Relaxed structures: Fd-3m Bi2Ru2O7(110) on Fm-3m Au(110)

1 cell of Bi2Ru2O7(110) on 6 of Au(110), with [1-10] along [1-1-1]; the film is strained by −1.9% and −1.9% in the plane and +2.3% along its normal. The learned potential PET-MAD placed the film on the substrate, for up to three pairs of terminations. DFT then relaxed up to 6 Å on each side of the interface, with the rest of the substrate held and the rest of the film rigid, and the same atoms of each slab alone.

The interface (48 Au, 16 Bi, 56 O and 16 Ru atoms), relaxed in r2SCAN+rVV10:
136
Lattice="5.8147 4.1116 0 -5.8147 8.2232 0 0 0 40.32" pbc="T T F"
Au -1.448 2.052 7.295
Au 1.46 2.052 7.295
Au -4.355 6.164 7.295
Au -1.448 6.164 7.295
Au 1.46 6.164 7.295
Au -1.448 10.275 7.295
Au -2.903 4.108 8.554
Au 0.005 4.108 8.554
Au 2.912 4.108 8.554
Au -5.81 8.22 8.554
Au -2.903 8.219 8.554
Au 0.005 8.22 8.554
Au -1.45 2.054 10.137
Au 1.458 2.054 10.137
Au -4.357 6.166 10.137
Au -1.45 6.166 10.137
Au 1.458 6.166 10.137
Au -1.45 10.278 10.137
Au 0.002 0.001 11.552
Au -2.906 4.112 11.552
Au 0.002 4.112 11.552
Au 2.909 4.112 11.552
Au -2.906 8.224 11.552
Au 0.001 8.224 11.552
Au 1.427 2.039 13.01
Au -1.476 6.168 13.038
Au 1.44 6.187 13.019
Au 4.344 6.175 13.039
Au -1.439 10.258 13.001
Au -4.353 6.185 13.062
Au -0.055 4.126 14.439
Au 2.863 4.085 14.369
Au 0.024 8.218 14.442
Au 5.794 4.106 14.483
Au 2.877 8.246 14.493
Au -2.902 8.258 14.489
Au 1.3 2.017 15.916
Au -1.365 10.309 15.888
Au 1.378 6.111 15.972
Au 4.226 6.109 15.962
Au -1.488 6.251 16.009
Au -4.305 6.314 16.088
Au 2.812 3.952 17.135
Au -0.212 4.059 17.275
Au 0.076 8.264 17.283
Au 5.715 4.147 17.428
Au 2.848 8.218 17.369
Au -2.862 8.484 17.35
O -0.66 1.129 19.349
O -2.212 9.541 19.308
O 0.273 10.936 19.377
O 1.542 2.997 19.465
Bi 2.136 5.237 19.616
Bi -3.278 6.584 19.568
Ru -0.406 2.995 19.778
Ru -0.418 9.11 19.769
O 0.052 4.894 20.175
O 1.519 8.898 20.2
O -2.123 3.285 20.335
O -0.699 7.42 20.361
O -3.82 8.006 21.13
Bi 2.572 1.993 21.169
Bi 5.501 4.051 21.187
O 3.228 4.223 21.186
O 0.126 2.296 21.565
O -2.353 5.753 21.578
Ru -0.398 6.105 21.617
O 1.578 6.371 21.611
Ru 2.552 8.094 21.621
O -0.852 9.874 21.562
O 0.069 4.857 23.04
O 3.487 7.237 23.132
O -0.902 7.278 23.125
O 1.543 8.954 23.059
Bi 2.554 5.009 23.294
Bi -3.293 7.133 23.281
Ru -0.375 2.962 23.382
Ru -0.403 9.183 23.377
O 1.493 2.778 23.798
O 4.965 5.243 23.782
O -2.279 9.342 23.781
O 0.051 10.995 23.809
Ru 2.522 1.963 25.183
O -0.843 3.581 25.199
O 3.552 3.581 25.247
Ru 5.427 4.017 25.193
O 1.836 6.023 25.191
O -2.591 6.12 25.192
O -4.296 8.525 25.234
O 0.04 8.538 25.197
Bi -0.373 6.177 25.315
Bi 2.625 8.095 25.287
O 1.549 2.808 26.695
O 4.965 5.23 26.707
O -2.32 9.347 26.719
O 0.099 11.02 26.685
Ru -0.373 2.989 27.048
Bi 2.569 4.922 26.968
Bi -3.409 7.192 26.955
Ru -0.383 9.156 27.053
O 0.087 4.877 27.377
O -0.821 7.269 27.373
O 3.511 7.321 27.365
O 1.536 8.945 27.387
O -0.006 2.377 28.916
O 3.24 4.085 28.904
Bi 5.457 4.222 28.91
Ru -0.383 6.069 28.875
O -3.961 8.101 28.899
Ru 2.521 8.126 28.871
O -0.835 9.705 28.916
Bi -3.095 10.142 28.883
O -2.258 5.635 28.968
O 1.5 6.488 28.962
O 0.076 4.914 30.46
O -0.849 7.233 30.462
O 3.465 7.3 30.462
O 1.578 8.944 30.456
Bi 2.394 5.181 30.749
Bi -3.198 6.928 30.734
Ru -0.392 3.016 30.84
Ru -0.366 9.139 30.836
O 1.545 2.843 31.107
O 4.961 5.219 31.091
O -2.321 9.327 31.089
O 0.117 11.024 31.1
Ru 2.507 1.958 32.496
O -0.877 3.702 32.541
Ru 5.428 4.001 32.5
Bi -0.389 6.096 32.517
Bi 2.54 8.118 32.51
O 0.124 8.454 32.538
O 1.863 5.958 32.701
O -2.656 6.181 32.692
O 3.816 3.2 32.982
O -4.605 8.944 32.997

The strained slab of Fd-3m Bi2Ru2O7(110) alone (16 Bi, 56 O and 16 Ru atoms), relaxed in r2SCAN+rVV10:
88
Lattice="5.8147 4.1116 0 -5.8147 8.2232 0 0 0 26.88" pbc="T T F"
O -0.61 1.166 6.644
O -2.186 9.561 6.644
O 1.531 3.038 6.715
O 0.294 10.956 6.715
Bi 2.124 5.197 6.864
Bi -3.287 6.686 6.865
Ru -0.378 2.956 7.117
Ru -0.419 9.182 7.116
O 0.037 4.93 7.324
O 1.579 8.918 7.323
O -2.092 3.302 7.61
O -0.663 7.451 7.61
Bi 2.602 2.024 8.427
Bi 5.51 4.078 8.427
O 3.241 4.259 8.418
O -3.802 8.05 8.42
O 0.13 2.309 8.842
O -2.382 5.807 8.782
O 1.601 6.342 8.788
Ru 2.543 8.118 8.848
O -0.859 9.88 8.84
Ru -0.396 6.105 8.851
O 0.031 4.834 10.241
O 1.489 8.938 10.242
O 3.468 7.246 10.376
O -0.898 7.274 10.373
Bi 2.575 5.045 10.547
Bi -3.278 7.166 10.558
Ru -0.383 2.971 10.661
Ru -0.404 9.178 10.66
O 4.923 5.24 11.035
O -2.313 9.313 11.025
O 1.469 2.771 11.097
O 0.029 10.993 11.092
Ru 2.513 1.966 12.452
O -0.852 3.583 12.467
O 3.543 3.583 12.516
Ru 5.418 4.019 12.462
O 1.827 6.026 12.46
O -2.6 6.122 12.461
O -4.305 8.527 12.503
O 0.031 8.54 12.466
Bi -0.383 6.18 12.584
Bi 2.616 8.098 12.556
O 1.54 2.81 13.964
O 4.956 5.232 13.976
O -2.33 9.349 13.988
O 0.089 11.023 13.954
Bi 2.56 4.925 14.237
Bi -3.418 7.194 14.224
Ru -0.382 2.991 14.316
Ru -0.392 9.159 14.321
O 0.078 4.879 14.645
O -0.83 7.272 14.642
O 3.502 7.323 14.634
O 1.527 8.948 14.656
Ru -0.392 6.072 16.144
Ru 2.512 8.128 16.14
Bi 2.711 1.922 16.152
O -0.015 2.38 16.185
O 3.231 4.087 16.173
Bi 5.447 4.224 16.178
O -2.267 5.637 16.236
O 1.491 6.491 16.231
O -3.97 8.103 16.168
O -0.844 9.708 16.185
O 0.067 4.916 17.729
O -0.859 7.236 17.731
O 3.456 7.302 17.73
O 1.569 8.946 17.724
Bi 2.385 5.183 18.018
Bi -3.207 6.93 18.003
Ru -0.401 3.018 18.109
Ru -0.375 9.141 18.104
O 1.536 2.845 18.376
O 4.952 5.221 18.36
O -2.33 9.329 18.358
O 0.108 11.027 18.368
Ru 2.498 1.961 19.765
O -0.886 3.705 19.81
Ru 5.419 4.003 19.768
Bi -0.398 6.099 19.786
Bi 2.531 8.12 19.778
O 0.115 8.457 19.807
O 1.854 5.96 19.969
O -2.665 6.184 19.96
O 3.807 3.203 20.25
O -4.614 8.946 20.265

The interface (48 Au, 16 Bi, 56 O and 16 Ru atoms), relaxed in r2SCAN+rVV10:
136
Lattice="5.8147 4.1116 0 -5.8147 8.2232 0 0 0 40.32" pbc="T T F"
Au -1.448 2.052 7.374
Au 1.46 2.052 7.374
Au -4.355 6.164 7.374
Au -1.448 6.164 7.374
Au 1.46 6.164 7.374
Au -1.448 10.275 7.374
Au -2.903 4.108 8.633
Au 0.005 4.108 8.633
Au 2.912 4.108 8.633
Au -5.81 8.22 8.633
Au -2.903 8.219 8.633
Au 0.005 8.22 8.633
Au -1.45 2.054 10.217
Au 1.458 2.054 10.217
Au -4.357 6.166 10.217
Au -1.45 6.166 10.217
Au 1.458 6.166 10.217
Au -1.45 10.278 10.217
Au 0.002 0.001 11.631
Au -2.906 4.112 11.631
Au 0.002 4.112 11.631
Au 2.909 4.112 11.631
Au -2.906 8.224 11.631
Au 0.001 8.224 11.631
Au 1.445 2.031 13.13
Au -1.438 2.083 13.101
Au -4.344 6.168 13.119
Au -1.468 6.165 13.145
Au 1.435 6.185 13.087
Au -1.463 10.256 13.085
Au 2.894 4.102 14.41
Au -0.003 8.231 14.494
Au -0.007 12.303 14.521
Au -0.013 4.143 14.576
Au -2.906 8.173 14.611
Au 2.905 8.223 14.554
Au -1.439 2.08 16.034
Au 1.465 6.193 15.994
Au -1.483 10.178 16.011
Au 1.463 1.919 16.098
Au -4.301 6.165 16.12
Au -1.518 6.158 16.177
Au 2.887 4.075 17.106
Au 0.017 8.22 17.277
Au -0.003 12.267 17.304
Au -0.012 4.145 17.373
Au 2.923 8.138 17.53
Au -2.783 7.953 17.898
O 0.685 3.532 19.389
O -0.543 11.469 19.425
Ru -2.597 5.608 19.713
O 3.725 5.834 19.749
O -0.746 6.049 19.748
O -3.096 9.294 19.688
Bi 0.164 1.45 19.78
Bi 3.144 3.47 19.785
Ru 0.296 7.66 19.791
O 1.336 9.282 19.857
O -2.091 4.346 21.1
O 1.321 6.751 21.108
O -3.115 6.803 21.164
O -0.708 8.516 21.156
Bi 0.228 4.572 21.309
Bi 0.306 10.685 21.32
Ru 3.211 6.589 21.471
Ru -2.632 8.65 21.48
O -0.659 2.318 21.841
O -2.189 10.549 21.831
O 2.759 4.729 21.881
O -4.541 8.855 21.863
O -0.418 5.49 23.266
O 2.744 7.261 23.337
O -2.167 8.026 23.346
O 0.946 9.732 23.276
Ru 0.295 1.453 23.358
O 1.291 3.129 23.387
Ru 3.196 3.519 23.35
O 5.093 3.915 23.375
Bi -2.635 5.584 23.445
Bi 0.298 7.616 23.487
O -0.702 2.323 24.809
O 2.729 4.712 24.843
O -4.539 8.841 24.831
O -2.146 10.539 24.819
Bi 0.334 4.404 25.079
Bi 0.187 10.796 25.092
Ru 3.195 6.601 25.177
Ru -2.616 8.667 25.172
O -2.179 4.37 25.511
O -3.052 6.773 25.489
O 1.27 6.818 25.497
O -0.683 8.471 25.5
O 0.981 3.57 27.029
Ru -2.618 5.57 27.022
O 3.6 5.971 27.037
Ru 0.286 7.625 27.032
O -3.062 9.263 27.035
O -0.404 11.7 27.031
Bi 3.197 3.624 27.126
O -0.75 6.003 27.085
O 1.295 9.29 27.073
Bi 0.39 1.436 27.153
O -2.142 4.328 28.425
O -0.724 8.498 28.426
O -3.109 6.797 28.467
O 1.279 6.765 28.466
Ru 3.174 6.631 28.833
Ru -2.594 8.635 28.835
Bi 0.218 4.67 28.873
Bi 0.387 10.602 28.862
O 2.675 4.723 29.11
O -4.557 8.804 29.112
O -0.702 2.235 29.187
O -2.224 10.55 29.196
Ru 0.304 1.417 30.656
O 1.183 3.222 30.708
Ru 3.155 3.549 30.652
O 5.151 3.781 30.716
O 2.736 7.328 30.666
O -2.088 7.991 30.669
O -0.277 5.439 31.069
Bi -2.583 5.626 31.12
Bi 0.346 7.656 31.129
O 0.94 9.885 31.081
O 2.86 4.878 31.885
O -4.356 8.922 31.889
O -0.688 2.239 32.132
O -2.212 10.567 32.134
Ru 3.159 6.612 32.395
Ru -2.622 8.622 32.399
Bi 0.296 4.112 32.612
Bi -0.124 10.878 32.614
O -1.959 4.256 32.826
O -0.74 8.698 32.835
O -2.931 6.838 32.89
O 1.372 6.913 32.89

The strained slab of Fd-3m Bi2Ru2O7(110) alone (16 Bi, 56 O and 16 Ru atoms), relaxed in r2SCAN+rVV10:
88
Lattice="5.8147 4.1116 0 -5.8147 8.2232 0 0 0 28" pbc="T T F"
Bi 3.151 2.696 6.894
O -0.94 6.293 7.437
O 1.525 8.985 7.457
O 3.744 6.417 7.832
O -2.722 9.08 7.771
Bi -0.14 1.499 7.888
O 1.429 3.322 7.875
O 4.702 3.583 7.986
Ru -2.604 5.569 8.047
Ru 0.27 7.646 8.044
O -2.986 6.779 9.428
O 1.302 6.885 9.435
O -2.231 4.426 9.492
O -0.691 8.392 9.486
Bi 0.644 4.416 9.627
Ru 3.217 6.684 9.699
Ru -2.604 8.636 9.723
Bi 0.054 10.866 9.675
O -0.632 2.278 9.962
O -4.566 8.861 9.953
O 2.747 4.851 10.206
O -2.101 10.447 10.234
O -0.342 5.491 11.432
O 0.976 9.775 11.447
O 1.274 3.197 11.5
O 5.177 3.86 11.505
Ru 0.33 1.46 11.551
Ru 3.226 3.532 11.572
O 2.734 7.272 11.6
O -2.232 8.028 11.588
Bi -2.593 5.613 11.651
Bi 0.351 7.616 11.676
O -0.685 2.334 13.036
O -2.129 10.55 13.046
O 2.746 4.723 13.071
O -4.522 8.852 13.059
Bi 0.351 4.415 13.306
Bi 0.204 10.807 13.319
Ru 3.212 6.613 13.404
Ru -2.599 8.678 13.399
O -2.162 4.381 13.739
O -3.035 6.784 13.716
O 1.287 6.829 13.724
O -0.666 8.482 13.728
Ru -2.601 5.582 15.249
O 0.998 3.581 15.257
O -0.732 6.014 15.313
O 3.617 5.982 15.265
Ru 0.303 7.636 15.259
O -3.044 9.274 15.263
O 1.313 9.302 15.3
O -0.386 11.711 15.258
Bi 0.407 1.447 15.381
Bi 3.215 3.635 15.354
O -2.125 4.339 16.653
O -3.091 6.808 16.694
O 1.297 6.776 16.693
O -0.707 8.509 16.654
Bi 0.235 4.682 17.1
Ru 3.192 6.642 17.061
Ru -2.577 8.646 17.062
Bi 0.404 10.613 17.089
O 2.692 4.734 17.338
O -4.54 8.815 17.339
O -0.684 2.246 17.415
O -2.207 10.561 17.424
Ru 0.321 1.428 18.883
O 1.201 3.233 18.935
Ru 3.172 3.56 18.88
O 5.168 3.792 18.943
O 2.754 7.339 18.894
O -2.071 8.002 18.896
O -0.26 5.45 19.297
Bi -2.566 5.637 19.348
O 0.958 9.896 19.308
Bi 0.363 7.667 19.356
O 2.878 4.889 20.113
O -4.338 8.934 20.117
O -0.671 2.25 20.36
O -2.195 10.578 20.361
Ru 3.177 6.623 20.622
Ru -2.604 8.633 20.627
Bi 0.313 4.123 20.839
Bi -0.107 10.889 20.841
O -1.942 4.267 21.054
O -2.914 6.849 21.118
O 1.389 6.924 21.118
O -0.722 8.71 21.062

The interface (48 Au, 16 Bi, 56 O and 16 Ru atoms), relaxed in r2SCAN+rVV10:
136
Lattice="5.8147 4.1116 0 -5.8147 8.2232 0 0 0 40.32" pbc="T T F"
Au -1.448 2.052 6.611
Au 1.46 2.052 6.611
Au -4.355 6.164 6.611
Au -1.448 6.164 6.611
Au 1.46 6.164 6.611
Au -1.448 10.275 6.611
Au -2.903 4.108 7.869
Au 0.005 4.108 7.869
Au 2.912 4.108 7.869
Au -5.81 8.22 7.869
Au -2.903 8.219 7.869
Au 0.005 8.22 7.869
Au -1.45 2.054 9.453
Au 1.458 2.054 9.453
Au -4.357 6.166 9.453
Au -1.45 6.166 9.453
Au 1.458 6.166 9.453
Au -1.45 10.278 9.453
Au 0.002 0.001 10.868
Au -2.906 4.112 10.868
Au 0.002 4.112 10.868
Au 2.909 4.112 10.868
Au -2.906 8.224 10.868
Au 0.001 8.224 10.868
Au 1.439 2.025 12.349
Au 1.457 6.197 12.333
Au -1.449 2.081 12.354
Au -1.471 6.182 12.36
Au -1.449 10.237 12.357
Au 1.451 10.262 12.379
Au 2.928 4.1 13.666
Au -2.902 4.147 13.825
Au 0.015 4.158 13.763
Au -2.946 8.21 13.794
Au -0.018 8.205 13.797
Au -0.008 12.282 13.77
Au 1.478 6.226 15.226
Au 1.483 2.073 15.278
Au -1.374 2.155 15.276
Au -1.559 6.185 15.348
Au -1.422 10.204 15.319
Au 1.43 10.209 15.417
Au 3.02 4.142 16.398
Au 0.013 4.265 16.58
Au -5.748 8.219 16.618
Au -0.097 8.137 16.729
Au -2.945 8.243 16.725
Au 2.775 8.227 16.783
O 0.513 5.391 18.465
O 3.019 6.8 18.536
Bi -0.442 2.32 18.649
Ru 2.337 4.873 18.825
O 2.029 3.055 19.213
O 4.284 4.587 19.209
O 0.331 7.96 20.213
O -0.941 3.65 20.277
O 0.564 1.276 20.459
Bi -0.419 5.87 20.48
O -2.812 6.115 20.541
Bi 2.498 7.877 20.536
Ru 2.455 1.8 20.574
Ru 5.293 3.773 20.649
O 2.001 5.484 20.65
O -1.469 10.351 20.626
O -2.828 8.642 21.894
O 0.588 11.06 21.965
O 2.02 2.881 22.064
O 4.427 4.56 22.096
Bi -0.467 8.919 22.103
Ru -3.289 6.772 22.304
Bi -0.427 2.8 22.354
Ru 2.505 4.757 22.402
O 0.546 4.926 22.715
O 2.988 6.66 22.72
O -1.423 6.633 22.774
O 2.054 9.09 22.799
O -1.073 9.803 24.134
O 0.282 1.731 24.164
O -1.375 4.077 24.202
O 2.945 4.119 24.238
Ru -0.405 5.809 24.204
O 0.606 7.439 24.239
O -3.775 7.486 24.19
Ru 2.483 7.849 24.202
Bi -3.296 9.886 24.329
Bi -0.347 11.909 24.308
O 0.567 4.941 25.719
O -1.378 6.625 25.695
O 2.986 6.614 25.684
O 2.038 9.047 25.707
Bi -0.521 2.786 25.955
Ru -3.3 6.807 26.047
Bi -0.358 8.74 25.968
Ru 2.504 4.75 26.052
O 2.067 2.864 26.372
O 4.423 4.54 26.387
O -2.84 8.694 26.376
O 0.584 11.138 26.364
O 0.69 1.16 27.877
O 2.055 5.37 27.913
Bi -0.243 5.698 27.933
O -2.878 6.139 27.874
Bi 2.539 7.899 27.918
Ru -3.34 9.892 27.891
O -1.402 10.282 27.92
Ru -0.392 11.986 27.883
O -1.046 3.606 27.999
O 0.289 7.89 27.957
O 2.077 2.879 29.379
O 4.425 4.575 29.378
O -2.837 8.699 29.403
O 0.58 11.092 29.374
Bi -0.523 9.055 29.636
Ru -3.296 6.788 29.723
Ru 2.551 4.689 29.812
Bi -0.481 2.696 30.019
O -1.363 6.627 30.034
O 2.034 9.01 30.034
O 0.606 4.93 30.1
O 2.987 6.59 30.186
O -1.444 4.179 31.463
Ru -0.483 5.829 31.489
O -3.813 7.523 31.48
O 3.009 4.035 31.583
Ru 2.474 7.956 31.568
Bi -3.34 9.927 31.625
Bi -0.412 11.981 31.698
O 0.285 1.723 31.903
O 0.682 7.296 31.937
O -0.952 9.653 31.858
O 2.108 9.221 32.922
O -1.507 6.643 32.982
Ru -3.504 6.916 33.276
Bi -0.574 8.503 33.545
O -2.819 8.734 33.621
O 0.511 11.378 33.651

The strained slab of Fd-3m Bi2Ru2O7(110) alone (16 Bi, 56 O and 16 Ru atoms), relaxed in r2SCAN+rVV10:
88
Lattice="5.8147 4.1116 0 -5.8147 8.2232 0 0 0 28.8" pbc="T T F"
O 0.516 5.269 6.884
Bi -0.601 2.411 6.966
O 2.984 6.751 6.955
Ru 2.284 4.86 7.235
O 4.327 4.612 7.422
O 2.172 3.039 7.509
O -0.993 3.642 8.625
O 0.29 7.932 8.601
O 0.525 1.353 8.71
Ru 2.457 1.809 8.916
Bi -0.43 5.867 8.876
O -2.805 6.132 8.903
Bi 2.471 7.864 8.889
Ru 5.295 3.803 8.965
O 1.987 5.474 9.006
O -1.471 10.38 8.989
O -2.845 8.671 10.278
O 0.594 11.123 10.302
O 2.008 2.892 10.392
O 4.42 4.58 10.407
Bi -0.476 8.948 10.467
Bi -0.438 2.79 10.704
Ru -3.29 6.789 10.658
Ru 2.501 4.75 10.768
O 0.541 4.934 11.071
O -1.414 6.657 11.115
O 2.971 6.677 11.053
O 2.037 9.123 11.17
O 0.274 1.735 12.513
O -3.785 7.509 12.549
O -1.082 9.818 12.498
O -1.377 4.082 12.558
O 2.952 4.135 12.588
Ru -0.406 5.815 12.556
O 0.597 7.455 12.577
Ru 2.478 7.86 12.55
Bi -3.301 9.881 12.676
Bi -0.349 11.917 12.655
O -1.38 6.633 14.044
O 2.984 6.622 14.034
O 0.565 4.949 14.069
O 2.036 9.055 14.057
Bi -0.523 2.794 14.305
Bi -0.36 8.748 14.318
Ru 2.502 4.758 14.402
Ru -3.302 6.814 14.397
O 2.065 2.871 14.722
O 4.421 4.548 14.736
O -2.842 8.702 14.726
O 0.582 11.146 14.714
O 0.688 1.168 16.227
O -2.88 6.147 16.224
Ru -3.342 9.899 16.241
Ru -0.394 11.994 16.233
O -1.048 3.614 16.349
O 2.053 5.378 16.263
Bi -0.245 5.706 16.283
O 0.287 7.898 16.307
Bi 2.538 7.907 16.268
O -1.404 10.29 16.27
O 2.075 2.887 17.729
O 4.423 4.583 17.728
O 0.578 11.1 17.724
O -2.839 8.707 17.753
Bi -0.524 9.062 17.986
Ru -3.299 6.795 18.073
Ru 2.549 4.697 18.162
Bi -0.483 2.704 18.369
O 0.604 4.938 18.45
O -1.365 6.635 18.384
O 2.032 9.018 18.384
O 2.985 6.598 18.536
O -1.446 4.187 19.813
Ru -0.485 5.837 19.839
O -3.815 7.53 19.83
O 3.007 4.042 19.933
Ru 2.472 7.964 19.918
Bi -3.342 9.935 19.974
Bi -0.414 11.989 20.048
O -0.954 9.661 20.208
O 0.283 1.731 20.253
O 0.68 7.304 20.287
O -1.509 6.651 21.332
O 2.106 9.229 21.272
Ru -3.506 6.924 21.626
Bi -0.576 8.511 21.895
O -2.821 8.742 21.971
O 0.509 11.386 22.001
